Relaxed point defects in SiFe3 (Pm-3m)

Each is one defect in a periodic cell, named by the atoms that it adds and removes. Nearby atoms may have rearranged, and its site needn't be the most stable one. Unless it was free, the lattice is the bulk crystal's, which may come from another functional.

One Fe vacancy (Fe47Si16, net moment 116.8 μB), relaxed in r2SCAN:
63
Lattice="-7.1934 -7.1934 0 0 7.1934 7.1934 -7.1934 0 -7.1934" pbc="T T T"
Si -10.799 -3.609 -7.181
Fe -10.81 -5.395 -5.395
Fe -7.193 -1.783 -5.395
Fe -8.943 0.025 -5.395
Fe -5.443 0.025 -5.395
Si -10.799 -7.181 -3.609
Si -10.799 -3.609 -3.609
Fe -8.996 -1.799 -3.601
Si -7.193 -0.006 -3.591
Fe -8.943 1.798 -3.622
Fe -5.443 1.798 -3.622
Fe -7.193 -5.395 -1.783
Fe -8.996 -3.601 -1.799
Fe -10.79 -1.798 -1.798
Fe -7.193 -1.798 -1.798
Fe -3.597 -1.798 -1.798
Fe -8.996 0.005 -1.798
Fe -5.391 0.005 -1.798
Fe -1.802 0.005 -1.799
Fe -7.193 1.798 -1.814
Fe -3.597 1.798 -1.798
Fe -5.391 3.592 -1.798
Fe -8.943 -5.395 0.025
Fe -5.443 -5.395 0.025
Si -7.193 -3.591 -0.006
Fe -8.996 -1.798 0.005
Fe -5.391 -1.798 0.005
Fe -1.802 -1.799 0.005
Si -10.799 0.012 0.012
Si -7.193 0.002 0.002
Si -3.588 0.012 0.012
Fe -8.994 1.798 0.005
Fe -5.393 1.798 0.005
Si -7.193 3.595 0.002
Si -3.588 3.585 0.012
Fe -5.391 5.394 0.005
Fe -8.943 -3.622 1.798
Fe -5.443 -3.622 1.798
Fe -7.193 -1.814 1.798
Fe -3.597 -1.798 1.798
Fe -8.994 0.005 1.798
Fe -5.393 0.005 1.798
Fe -7.193 1.798 1.798
Fe -3.577 1.798 1.798
Fe -8.994 3.592 1.798
Fe -5.393 3.592 1.798
Fe -3.597 5.395 1.798
Fe -5.391 -1.798 3.592
Si -7.193 0.002 3.595
Si -3.588 0.012 3.585
Fe -8.994 1.798 3.592
Fe -5.393 1.798 3.592
Si -7.193 3.595 3.595
Si -3.588 3.585 3.585
Si 0 3.603 3.603
Fe -5.391 5.394 3.592
Fe -1.802 5.396 3.592
Fe -5.391 0.005 5.394
Fe -3.597 1.798 5.395
Fe -5.391 3.592 5.394
Fe -1.802 3.592 5.396
Fe 0 5.395 5.395
Si 0 7.187 7.187

One Si vacancy (Fe48Si15, net moment 119.7 μB), relaxed in r2SCAN:
63
Lattice="-7.1934 -7.1934 0 0 7.1934 7.1934 -7.1934 0 -7.1934" pbc="T T T"
Fe -10.79 -5.394 -5.394
Fe -12.587 -3.597 -5.394
Fe -8.993 -3.597 -5.394
Fe -10.79 -1.799 -5.394
Fe -7.193 -1.776 -5.417
Fe -5.417 0 -5.417
Fe -12.587 -5.394 -3.597
Fe -8.993 -5.394 -3.597
Si -10.79 -3.597 -3.597
Si -7.193 -3.597 -3.597
Fe -12.587 -1.799 -3.597
Fe -8.993 -1.799 -3.597
Si -7.193 0 -3.626
Si -3.597 0 -3.597
Fe -10.79 -5.394 -1.799
Fe -7.193 -5.417 -1.776
Fe -12.587 -3.597 -1.799
Fe -8.993 -3.597 -1.799
Fe -10.79 -1.799 -1.799
Fe -7.193 -1.8 -1.8
Fe -8.993 0 -1.8
Fe -5.394 0 -1.8
Fe -1.776 0 -1.776
Fe -7.193 1.8 -1.8
Fe -5.417 -5.417 0
Si -7.193 -3.626 0
Si -3.597 -3.597 0
Fe -8.993 -1.8 0
Fe -5.394 -1.8 0
Fe -1.776 -1.776 0
Si -10.819 0 0
Si -7.193 0 0
Si -3.568 0 0
Fe -8.993 1.8 0
Fe -5.394 1.8 0
Fe -1.776 1.776 0
Si -7.193 3.626 0
Si -3.597 3.597 0
Fe -5.417 5.417 0
Fe -7.193 -1.8 1.8
Fe -8.993 0 1.8
Fe -5.394 0 1.8
Fe -1.776 0 1.776
Fe -7.193 1.8 1.8
Fe -3.597 1.799 1.799
Fe 0 1.776 1.776
Fe -5.394 3.597 1.799
Fe -1.799 3.597 1.799
Fe -3.597 5.394 1.799
Si -7.193 0 3.626
Si -3.597 0 3.597
Fe -5.394 1.799 3.597
Fe -1.799 1.799 3.597
Si -3.597 3.597 3.597
Si 0 3.597 3.597
Fe -5.394 5.394 3.597
Fe -1.799 5.394 3.597
Fe -5.417 0 5.417
Fe -3.597 1.799 5.394
Fe -5.394 3.597 5.394
Fe -1.799 3.597 5.394
Fe -3.597 5.394 5.394
Fe 0 5.417 5.417
